Relaxed structures from a DFT study of an O vacancy near the interface of amorphous HfO2 on amorphous InGa3Zn2O8

They can include metastable forms and reference structures, such as a clean host or a free molecule. Learned potentials proposed many of the starting structures, and made any amorphous part.

A periodic cell (Ga30Hf40In10O159Zn20, charge +2), relaxed in r2SCAN:
259
Lattice="11 0 0 0 11 0 0 0 25.96" pbc="T T T"
O 6.326 8.367 0.008
Ga 0.869 4.848 0.214
O 0.631 1.333 0.352
Ga 1.831 9.35 0.544
O 4.518 5.741 0.728
O 4.287 10.985 0.67
O 0.608 7.998 0.78
O 10.274 5.83 0.948
O 3.471 8.457 0.92
Zn 4.768 1.889 0.994
In 9.729 2.44 1.079
O 7.688 9.958 1.344
Zn 7.276 0.853 1.728
O 1.841 5.511 1.702
O 7.204 5.879 1.706
Zn 7.108 7.974 1.8
In 9.783 9.838 1.834
O 1.027 10.361 1.912
Ga 1.4 1.302 2.104
O 6.225 2.618 2.139
Zn 5.736 4.578 2.072
Ga 4.517 9.768 2.101
O 3.159 2.023 2.18
Ga 0.506 6.781 2.275
O 9.088 7.794 2.329
O 0.601 3.044 2.368
O 9.342 0.87 2.472
O 8.899 3.715 2.548
Ga 8.909 5.592 2.534
In 3.466 6.777 2.466
Zn 2.648 3.843 2.692
O 5.256 8.071 2.854
O 5.772 0.053 3.004
O 1.687 7.865 3.189
O 4.268 4.898 3.365
O 3.339 10.147 3.469
Zn 7.566 2.85 3.613
O 10.595 5.788 3.565
Zn 4.033 0.992 3.698
Ga 1.485 9.685 3.713
Ga 0.197 4.068 3.889
O 10.331 9.657 3.997
O 1.179 0.76 4.051
O 8.174 6.057 4.292
In 10.099 0.805 4.502
In 9.113 7.939 4.482
Ga 6.771 10.639 4.471
O 1.93 4.28 4.571
Ga 5.519 7.852 4.691
O 7.147 8.875 4.686
O 3.499 6.906 4.842
O 8.041 0.969 4.935
O 10.273 2.944 5.019
O 6.634 3.536 5.098
Ga 3.511 5.056 5.14
O 3.683 1.903 5.297
Ga 7.237 5.168 5.559
O 1.662 9.424 5.6
O 5.894 6.402 5.721
O 5.915 0.231 5.995
In 1.904 1.163 6.034
Ga 2.811 8.105 6.025
Zn 5.095 2.846 6.113
O 4.624 8.691 6.318
O 9.794 7.903 6.447
O 10.826 0.335 6.61
Zn 0.04 9.346 6.695
Ga 7.49 1.126 6.761
Ga 10.473 3.379 6.785
O 4.122 4.49 6.811
O 10.545 5.161 7.123
Ga 4.786 10.364 7.109
O 1.086 2.643 7.322
O 7.935 5.169 7.299
Zn 5.708 7.246 7.404
O 3.101 0.024 7.472
O 9.101 2.312 7.55
O 6.312 2.319 7.572
Ga 9.113 6.612 7.574
O 2.126 7.505 7.638
O 8.324 10.78 7.817
Zn 0.99 5.972 7.907
O 7.439 7.64 8.2
Ga 9.917 0.679 8.258
O 5.778 10.327 8.649
In 7.725 3.563 8.717
Ga 4.302 4.64 8.686
O 0.491 9.764 8.678
Ga 7.489 9.397 8.846
O 4.62 6.646 8.908
Zn 1.899 2.603 8.973
Ga 2.258 10.347 8.965
Zn 5.431 1.447 9.102
O 10.255 6.844 9.127
O 3.836 2.91 9.263
O 2.417 5.448 9.303
Ga 2.912 7.409 9.364
O 6.04 4.551 9.655
O 3.459 9.169 9.755
Ga 10.756 8.596 9.931
O 1.926 0.804 9.992
O 7.171 1.935 10.02
O 9.004 9.245 10.047
O 9.924 1.07 10.122
O 9.174 4.008 10.208
In 6.341 6.583 10.247
Ga 9.556 5.766 10.531
O 6.508 8.798 10.528
O 1.367 7.632 10.584
Ga 4.964 9.888 10.743
O 4.834 0.723 10.777
O 1.445 3.215 10.806
Ga 1.67 5.054 10.939
Ga 8.285 0.982 11.114
O 8.206 6.763 11.13
Zn 0.517 0.352 11.202
In 3.3 2.013 11.306
Zn 6.282 2.982 11.489
O 10.971 5.289 11.605
Ga 8.094 8.709 11.646
In 10.386 3.08 11.814
O 0.054 9.53 11.774
O 5.238 6.546 12.006
O 4.59 3.469 12.252
O 8.169 10.576 12.296
O 2.413 5.79 12.438
Ga 1.103 8.097 12.407
O 4.91 9.551 12.549
O 7.599 2.038 12.582
Ga 4.179 5.221 12.596
O 2.652 0.762 12.83
O 10.816 1.27 12.808
Zn 5.846 7.986 13.248
O 10.784 7.265 13.372
O 7.775 8.153 13.363
Zn 10.024 10.39 13.357
O 9.606 4.096 13.529
O 1.198 3.447 13.55
Zn 3.504 10.163 13.613
O 2.378 8.438 13.682
Hf 0.269 5.286 13.76
Hf 7.266 0.744 14.179
Hf 1.544 1.636 14.234
O 4.157 5.317 14.449
Zn 9.062 7.428 14.574
O 6.813 4.496 14.812
O 5.578 1.812 14.869
Hf 3.213 7.082 14.886
O 0.333 10.633 14.88
O 8.732 10.572 14.921
O 5.034 7.89 15.013
O 1.601 5.824 15.234
O 8.443 2.053 15.291
Hf 5.02 3.708 15.267
Hf 8.606 4.08 15.347
O 5.995 10.452 15.295
O 9.944 5.756 15.396
O 2.937 10.71 15.433
O 3.091 2.604 15.535
O 0.602 1.793 16.026
Hf 9.856 0.79 16.119
O 7.961 7.713 16.236
Hf 4.581 0.596 16.328
Hf 1.28 9.567 16.376
Hf 6.223 8.779 16.469
O 2.646 7.934 16.605
O 10.854 7.981 16.66
Hf 0.45 5.989 16.909
O 10.921 3.971 16.959
Hf 1.812 2.943 17.241
O 5.305 4.064 17.159
O 8.27 4.427 17.348
O 10.341 10.342 17.502
O 4.807 9.845 17.638
O 5.978 1.238 17.687
O 5.425 7.263 17.661
Hf 9.124 8.478 17.808
O 9.409 1.764 17.89
O 2.073 4.898 17.912
O 7.51 9.741 17.922
O 3.469 1.832 17.967
Hf 6.766 5.698 17.993
O 2.127 10.201 17.984
Hf 3.602 8.197 18.483
O 0.986 1.812 18.732
Hf 9.929 3.649 18.751
O 10.642 5.829 18.787
O 8.138 6.927 18.792
Hf 5.257 2.838 18.878
O 1.637 7.666 19.077
Hf 6.535 0.066 19.329
Hf 10.149 0.472 19.292
Hf 2.694 0.536 19.462
O 6.002 4.805 19.518
O 3.763 6.473 19.647
O 10.083 8.463 19.59
Hf 1.726 5.723 19.849
O 6.953 2.154 19.85
O 8.674 4.549 20.012
O 4.687 0.977 20.051
O 3.415 9.512 20.092
O 0.594 4.01 20.218
O 8.437 10.851 20.176
O 0.8 10.797 20.273
Hf 9.431 6.451 20.44
O 9.813 2.154 20.454
O 4.149 3.448 20.463
Hf 0.869 8.792 20.627
O 6.203 9.785 20.954
O 2.358 1.685 21.193
Hf 4.663 5.341 21.207
O 0.351 6.786 21.273
Hf 7.67 3.315 21.363
O 8.122 7.675 21.389
Hf 0.545 2.428 21.486
O 2.582 5.566 21.696
Hf 4.411 9.073 21.892
Hf 8.143 9.628 21.866
O 6.579 4.899 22.007
O 5.298 7.192 22.002
O 10.284 9.484 21.986
Hf 4.22 2.053 22.071
O 2.316 8.416 22.117
O 9.067 5.502 22.328
O 6.239 2.179 22.519
O 4.229 10.989 22.537
O 4.21 4.013 22.927
Hf 7.22 6.648 22.932
O 8.702 2.8 23.017
O 0.467 3.539 23.111
Hf 1.641 6.743 23.082
O 0.413 0.977 23.21
O 7.214 8.697 23.515
O 8.692 10.761 23.532
Hf 10.7 10.191 23.794
Hf 9.627 4.418 23.932
O 3.176 1.733 24.046
O 0.34 8.209 23.957
O 4.291 8.937 24.029
Hf 7.109 2.193 24.436
O 3.13 6.373 24.38
O 0.325 5.796 24.515
O 5.82 5.974 24.477
Hf 1.257 2.204 24.64
O 8.57 6.451 24.624
Hf 3.921 10.874 24.574
O 6.069 0.306 24.689
Hf 4.141 4.489 24.831
O 1.909 10.289 24.938
O 8.034 3.898 25.146
Hf 7.501 9.968 25.173
O 5.417 3 25.411
Hf 10.216 7.367 25.397
Hf 4.656 7.466 25.365
O 10.683 3.497 25.524
O 2.328 3.839 25.486
O 9.622 9.406 25.541
Zn 7.223 5.5 25.809
O 8.208 1.24 25.898

A periodic cell (Ga30Hf40In10O159Zn20, charge +2), relaxed in r2SCAN:
259
Lattice="11 0 0 0 11 0 0 0 25.96" pbc="T T T"
Ga 0.876 4.855 0.194
O 0.6 1.285 0.389
Ga 1.831 9.306 0.565
O 4.528 5.716 0.695
O 0.656 7.909 0.726
O 4.324 10.956 0.68
O 10.243 5.806 0.932
O 3.492 8.434 0.925
Zn 4.763 1.876 0.995
In 9.73 2.406 1.114
O 7.638 9.943 1.337
Zn 7.253 0.834 1.734
O 1.824 5.477 1.698
O 7.199 5.843 1.67
Zn 7.09 7.941 1.821
In 9.734 9.827 1.868
O 0.981 10.293 1.922
Ga 1.376 1.246 2.139
O 6.222 2.575 2.138
Zn 5.754 4.537 2.097
Ga 4.515 9.742 2.129
O 3.134 1.981 2.163
Ga 0.486 6.746 2.268
O 9.079 7.784 2.312
O 0.579 2.992 2.4
O 9.302 0.842 2.513
Ga 8.884 5.548 2.529
In 3.459 6.742 2.461
O 8.873 3.677 2.56
Zn 2.612 3.8 2.681
O 5.25 8.036 2.868
O 5.752 0.022 3.035
O 1.674 7.825 3.17
O 4.242 4.859 3.331
O 3.302 10.13 3.461
O 10.563 5.756 3.553
Zn 4.037 0.971 3.69
Zn 7.563 2.792 3.652
Ga 1.458 9.633 3.727
Ga 0.162 4.034 3.903
O 10.288 9.619 4.026
O 1.138 0.705 4.052
O 8.121 6.037 4.254
In 9.073 7.899 4.487
Ga 6.74 10.607 4.512
In 10.058 0.764 4.552
O 1.898 4.276 4.551
Ga 5.494 7.811 4.725
O 7.122 8.84 4.684
O 3.515 6.87 4.821
O 7.996 0.946 4.976
O 10.22 2.921 5.027
O 6.544 3.572 5.026
Ga 3.494 5.011 5.117
O 3.661 1.921 5.252
Ga 7.229 5.146 5.564
O 1.611 9.319 5.597
O 5.917 6.398 5.789
O 5.883 0.153 6.041
In 1.897 1.155 5.997
Ga 2.787 8.028 6.035
Zn 5.065 2.841 6.115
O 4.585 8.634 6.341
O 9.722 7.854 6.463
O 10.823 0.288 6.62
Zn 10.985 9.286 6.685
Ga 7.454 1.053 6.83
Ga 10.414 3.321 6.808
O 4.04 4.481 6.808
O 1.093 2.655 7.246
O 10.57 5.108 7.163
Ga 4.745 10.298 7.155
O 8.01 5.089 7.255
O 3.038 10.966 7.409
O 6.276 2.301 7.515
Zn 5.645 7.188 7.481
O 9.082 2.217 7.55
Ga 9.16 6.525 7.597
O 2.081 7.381 7.616
Zn 1.152 5.703 7.83
O 8.322 10.641 7.814
Ga 9.884 0.586 8.28
O 7.395 7.532 8.351
In 7.702 3.525 8.738
Ga 4.28 4.587 8.698
O 0.378 9.721 8.691
O 5.757 10.23 8.68
Zn 1.877 2.392 8.89
Ga 7.458 9.327 8.894
Ga 2.178 10.235 8.876
O 4.55 6.626 8.982
Zn 5.454 1.462 9.152
O 3.806 2.792 9.168
O 10.152 6.867 9.21
O 2.381 5.355 9.342
O 6.026 4.59 9.435
Ga 2.827 7.335 9.373
O 3.45 9.101 9.562
O 7.249 1.765 9.759
O 2.016 0.656 9.976
Ga 10.738 8.571 10.032
O 9.914 0.941 10.139
O 9.373 3.886 10.078
In 6.365 6.521 10.25
O 8.961 9.158 10.228
Ga 9.69 5.646 10.505
O 1.376 7.764 10.619
O 6.466 8.751 10.615
O 1.216 2.923 10.659
Ga 4.847 9.805 10.67
O 4.888 0.631 10.814
Ga 1.825 4.614 10.959
Ga 8.234 1.15 11.059
Zn 0.541 0.406 11.151
In 3.371 1.95 11.201
O 8.089 5.95 11.337
O 0.207 5.299 11.549
O 3.497 4.08 11.622
In 10.366 3.042 11.814
Ga 7.94 9.088 11.768
O 0.173 9.641 11.928
O 5.34 6.437 12.07
O 7.807 10.856 12.316
Zn 7.736 4.378 12.437
O 4.436 9.237 12.394
O 8.097 2.365 12.489
Ga 1.233 8.124 12.506
Ga 3.981 5.456 12.659
O 10.996 1.353 12.841
O 2.846 0.946 12.93
O 2.354 6.454 12.93
O 10.681 7.368 13.235
Zn 5.71 7.985 13.219
O 7.655 8.192 13.284
O 1.313 3.691 13.38
O 9.64 4.279 13.469
Zn 10.434 10.523 13.505
Hf 0.321 5.484 13.697
Zn 3.467 10.218 13.657
Hf 7.5 0.977 14.137
Hf 1.656 1.93 14.179
O 6.952 4.532 14.178
O 2.031 8.693 14.184
Zn 9.02 7.597 14.448
O 4.173 5.292 14.501
O 5.829 2.082 14.841
O 9.044 10.858 14.818
Hf 3.125 7.101 14.935
O 0.675 0.089 15.048
O 4.977 7.973 15.039
O 6.218 10.641 15.211
O 8.629 2.285 15.324
O 9.854 5.977 15.251
O 3.32 2.459 15.384
Hf 5.362 3.962 15.396
Hf 8.639 4.301 15.355
O 1.505 5.802 15.387
O 3.26 10.603 15.556
O 0.698 2.477 15.984
Hf 4.717 0.83 16.205
Hf 10.13 1.123 16.154
O 7.954 7.9 16.184
Hf 1.447 9.611 16.291
Hf 6.223 8.98 16.41
O 6.99 4.695 16.622
O 2.716 7.918 16.706
O 10.916 8.025 16.654
Hf 0.175 5.992 16.9
O 9.924 4.324 17.051
Hf 2.333 3.051 17.164
O 4.46 3.93 17.221
O 10.449 10.468 17.342
O 6.108 1.404 17.636
O 5.471 7.47 17.737
Hf 9.22 8.669 17.703
O 4.98 10.007 17.744
O 3.598 1.629 17.878
O 1.704 4.813 17.921
O 7.618 9.901 17.878
O 9.597 1.775 17.997
O 2.201 10.151 18.004
Hf 6.783 6.046 18.071
Hf 3.599 8.329 18.515
O 1.242 2.092 18.64
O 8.406 6.995 18.724
Hf 5.301 2.906 18.867
Hf 10.417 3.508 18.905
O 10.789 5.932 18.922
O 1.664 7.785 19.202
Hf 6.508 0.114 19.279
Hf 10.081 0.269 19.331
Hf 2.741 0.58 19.432
O 5.981 4.899 19.384
O 10.129 9.027 19.48
O 3.733 6.47 19.556
O 8.824 4.41 19.818
O 6.987 2.236 19.86
Hf 1.727 5.818 19.865
O 4.736 1.045 20.04
O 3.41 9.608 20.162
O 8.34 10.946 20.269
O 0.848 10.952 20.276
O 4.152 3.481 20.429
O 9.986 2.046 20.484
O 0.695 4.043 20.461
Hf 9.483 6.289 20.47
Hf 0.912 8.924 20.68
O 6.201 9.742 20.904
O 2.454 1.668 21.222
Hf 4.644 5.361 21.159
O 0.312 6.895 21.294
Hf 7.78 3.332 21.355
O 8.232 7.617 21.373
Hf 0.629 2.301 21.599
O 2.608 5.679 21.705
Hf 8.138 9.599 21.845
O 6.587 4.905 21.875
Hf 4.452 9.114 21.916
O 5.311 7.194 21.952
O 10.299 9.553 21.988
Hf 4.288 2.078 22.077
O 9.049 5.274 22.228
O 2.322 8.496 22.175
O 6.302 2.216 22.517
O 4.316 0.018 22.567
O 4.223 4.035 22.899
Hf 7.193 6.62 22.887
O 8.76 2.726 23.037
Hf 1.653 6.801 23.107
O 0.511 3.464 23.199
O 0.47 0.927 23.264
O 7.18 8.664 23.461
O 8.672 10.711 23.543
Hf 10.675 10.178 23.837
Hf 9.659 4.354 23.951
O 0.3 8.215 23.965
O 4.323 8.936 24.043
O 3.205 1.734 24.071
Hf 7.143 2.162 24.438
O 5.828 5.951 24.427
O 3.132 6.378 24.389
O 0.326 5.786 24.495
O 8.598 6.393 24.514
Hf 3.936 10.87 24.599
O 6.088 0.292 24.702
Hf 1.29 2.178 24.712
Hf 4.155 4.468 24.827
O 1.936 10.275 24.977
O 8.046 3.878 25.137
Hf 7.486 9.927 25.174
O 5.43 2.986 25.4
Hf 10.189 7.342 25.405
Hf 4.665 7.445 25.372
O 2.345 3.829 25.505
O 10.697 3.477 25.567
O 9.596 9.367 25.57
Zn 7.23 5.492 25.771
O 8.237 1.217 25.907
O 6.381 8.281 25.941

A periodic cell (Ga30Hf40In10O159Zn20, charge +1, net moment 1 μB), relaxed in r2SCAN:
259
Lattice="11 0 0 0 11 0 0 0 25.96" pbc="T T T"
O 6.323 8.369 0.01
Ga 0.864 4.829 0.224
O 0.631 1.314 0.367
Ga 1.829 9.337 0.56
O 4.516 5.736 0.721
O 4.301 10.982 0.658
O 0.63 7.964 0.759
O 3.479 8.461 0.915
Zn 4.772 1.885 1.007
O 10.27 5.814 0.952
In 9.716 2.443 1.097
O 7.689 9.961 1.342
Zn 7.275 0.857 1.743
O 1.845 5.499 1.695
O 7.198 5.881 1.72
Zn 7.106 7.979 1.812
In 9.78 9.847 1.855
O 1.015 10.343 1.922
Ga 1.396 1.296 2.124
O 6.232 2.613 2.147
Zn 5.761 4.571 2.148
Ga 4.522 9.778 2.106
O 3.155 2.024 2.173
Ga 0.513 6.772 2.273
O 9.095 7.803 2.324
O 0.585 3.04 2.363
O 9.331 0.878 2.487
In 3.471 6.779 2.472
O 8.881 3.718 2.559
Ga 8.905 5.596 2.557
Zn 2.661 3.841 2.697
O 5.253 8.084 2.857
O 5.775 0.062 3.016
O 1.699 7.866 3.164
O 4.259 4.922 3.367
O 3.332 10.173 3.456
O 10.601 5.79 3.561
Zn 4.049 1.008 3.71
Zn 7.577 2.841 3.665
Ga 1.494 9.677 3.734
Ga 0.2 4.072 3.887
O 1.18 0.771 4.046
O 10.316 9.677 4.007
O 8.185 6.081 4.296
In 10.101 0.828 4.536
O 1.933 4.279 4.548
In 9.091 7.969 4.495
Ga 6.772 10.685 4.504
Ga 5.492 7.892 4.708
O 7.137 8.914 4.672
O 8.036 1.036 4.948
O 3.502 6.926 4.861
O 10.268 2.986 5.038
O 6.57 3.637 5.041
Ga 3.491 5.075 5.156
O 3.702 1.973 5.27
Ga 7.253 5.21 5.591
O 1.641 9.369 5.599
O 5.939 6.473 5.75
O 5.933 0.268 6.026
In 1.919 1.246 6.019
Ga 2.794 8.074 6.099
Zn 5.09 2.916 6.153
O 4.606 8.739 6.307
O 9.783 7.936 6.45
O 10.857 0.388 6.592
Zn 0.022 9.39 6.694
Ga 7.521 1.162 6.819
Ga 10.484 3.433 6.809
O 4.088 4.555 6.826
Ga 4.784 10.404 7.127
O 10.649 5.197 7.22
O 1.114 2.702 7.303
O 8.035 5.173 7.286
O 3.084 0.058 7.409
Zn 5.726 7.341 7.411
O 6.349 2.398 7.538
O 9.15 2.349 7.585
Ga 9.218 6.6 7.58
O 2.108 7.482 7.7
O 8.408 10.771 7.773
Zn 1.037 5.911 8.227
Ga 9.962 0.715 8.303
O 7.474 7.675 8.258
O 5.814 10.345 8.635
Ga 4.316 4.722 8.726
O 0.447 9.884 8.67
In 7.737 3.587 8.802
O 4.64 6.756 8.887
Ga 7.544 9.465 8.865
Ga 2.246 10.396 8.912
Zn 1.917 2.689 8.957
O 3.885 2.912 9.138
Zn 5.541 1.555 9.163
O 10.31 6.921 9.157
Ga 2.941 7.456 9.417
O 6.072 4.694 9.511
O 2.513 5.517 9.561
O 3.502 9.242 9.616
O 7.376 1.743 9.771
O 1.994 0.832 9.984
Ga 10.809 8.699 9.976
In 6.463 6.684 10.126
O 9.05 9.316 10.103
O 10.018 1.148 10.181
O 9.143 4.119 10.316
Ga 9.682 5.86 10.591
O 1.415 7.854 10.587
O 6.561 8.897 10.553
Ga 4.964 9.926 10.643
O 1.418 3.233 10.746
O 4.937 0.747 10.801
Ga 8.287 1.074 11.123
Zn 0.593 0.418 11.223
In 3.412 2.06 11.168
O 8.28 6.819 11.19
Ga 2.073 4.936 11.36
O 0.134 5.352 11.595
In 10.507 3.146 11.713
Ga 8.116 8.775 11.683
O 3.724 4.046 11.784
O 5.295 6.643 11.88
O 0.138 9.617 11.858
O 8.195 10.669 12.338
O 4.622 9.423 12.393
Ga 5.116 4.968 12.482
Ga 1.168 8.085 12.473
O 7.708 2.102 12.618
O 2.773 0.977 12.838
O 2.162 6.331 12.773
O 10.918 1.368 12.86
Zn 7.546 3.984 12.938
Zn 5.763 8.076 13.172
O 1.186 3.682 13.385
O 10.641 7.413 13.378
O 7.673 8.241 13.381
Zn 10.116 10.445 13.36
O 9.483 4.228 13.451
Zn 3.434 10.26 13.534
Hf 0.202 5.477 13.732
O 2.187 8.611 14.019
Hf 1.615 1.93 14.116
Hf 7.363 0.755 14.172
O 4.38 5.206 14.239
Hf 3.183 6.862 14.622
Zn 9.031 7.556 14.559
O 5.623 1.821 14.883
O 7.014 4.357 14.876
O 4.96 7.819 14.939
O 8.77 10.561 14.922
O 0.298 10.534 14.983
O 6.066 10.401 15.231
O 8.586 2.046 15.279
Hf 5.057 3.684 15.341
O 1.603 5.691 15.251
O 9.979 5.811 15.441
O 3.012 10.825 15.369
O 3.076 2.858 15.463
Hf 8.872 4.049 15.615
O 0.628 1.869 15.872
Hf 9.947 0.727 16.117
Hf 1.521 9.402 16.075
O 7.984 7.702 16.215
Hf 4.681 0.479 16.309
Hf 6.197 8.668 16.37
O 2.681 7.654 16.535
O 10.903 8.018 16.679
O 10.874 3.995 16.935
Hf 0.549 6.08 16.946
Hf 1.817 2.942 17.181
O 5.34 4.07 17.218
O 8.235 4.413 17.445
O 4.758 9.741 17.502
O 5.435 7.19 17.633
O 10.056 10.342 17.59
O 6.014 1.179 17.694
O 3.484 1.786 17.85
Hf 9.103 8.473 17.808
O 2.121 10.076 17.83
O 9.487 1.828 17.883
O 2.078 4.833 17.939
O 7.383 9.609 17.956
Hf 6.739 5.661 18.093
Hf 3.583 8.083 18.395
O 1.015 1.754 18.643
Hf 10.016 3.644 18.83
O 10.663 5.757 18.806
O 8.134 6.887 18.813
Hf 5.244 2.761 18.893
O 1.629 7.553 19.018
Hf 2.662 0.451 19.331
Hf 10.131 0.475 19.277
Hf 6.54 10.99 19.331
O 6.036 4.707 19.613
O 3.779 6.396 19.638
O 10.093 8.374 19.587
O 6.935 2.09 19.864
Hf 1.751 5.65 19.873
O 4.648 0.907 19.982
O 3.386 9.427 20.017
O 8.714 4.509 20.069
O 0.65 3.93 20.239
O 0.802 10.724 20.17
O 8.433 10.807 20.163
Hf 9.441 6.438 20.45
O 9.839 2.124 20.488
O 4.122 3.397 20.46
Hf 0.886 8.736 20.565
O 6.195 9.754 20.97
O 2.344 1.59 21.132
Hf 4.667 5.293 21.248
O 0.375 6.739 21.266
Hf 7.625 3.288 21.356
O 8.112 7.657 21.387
Hf 0.56 2.353 21.53
O 2.597 5.539 21.722
Hf 4.383 9.033 21.856
Hf 8.152 9.602 21.869
O 5.293 7.163 21.991
O 10.304 9.465 21.959
Hf 4.179 1.997 22.055
O 6.584 4.872 22.067
O 2.303 8.392 22.095
O 9.087 5.534 22.363
O 6.203 2.142 22.51
O 4.208 10.944 22.514
O 4.198 3.969 22.935
O 8.673 2.796 23.006
Hf 7.235 6.637 22.953
O 0.467 3.502 23.125
Hf 1.632 6.725 23.088
O 0.428 0.944 23.217
O 7.241 8.676 23.528
O 8.712 10.737 23.524
Hf 10.71 10.151 23.784
Hf 9.618 4.397 23.939
O 0.325 8.176 23.948
O 3.161 1.691 24.022
O 4.291 8.906 24.005
Hf 7.087 2.179 24.43
O 3.126 6.359 24.38
O 0.32 5.771 24.519
O 5.818 5.964 24.481
Hf 3.925 10.837 24.564
O 6.068 0.281 24.661
Hf 1.258 2.181 24.664
O 8.557 6.427 24.656
Hf 4.139 4.483 24.84
O 1.91 10.26 24.94
O 8.027 3.877 25.154
Hf 7.512 9.965 25.18
O 5.406 2.981 25.405
Hf 10.209 7.347 25.411
Hf 4.658 7.456 25.373
O 10.677 3.476 25.53
O 2.328 3.814 25.487
O 9.631 9.39 25.541
Zn 7.208 5.47 25.832
O 8.193 1.224 25.887
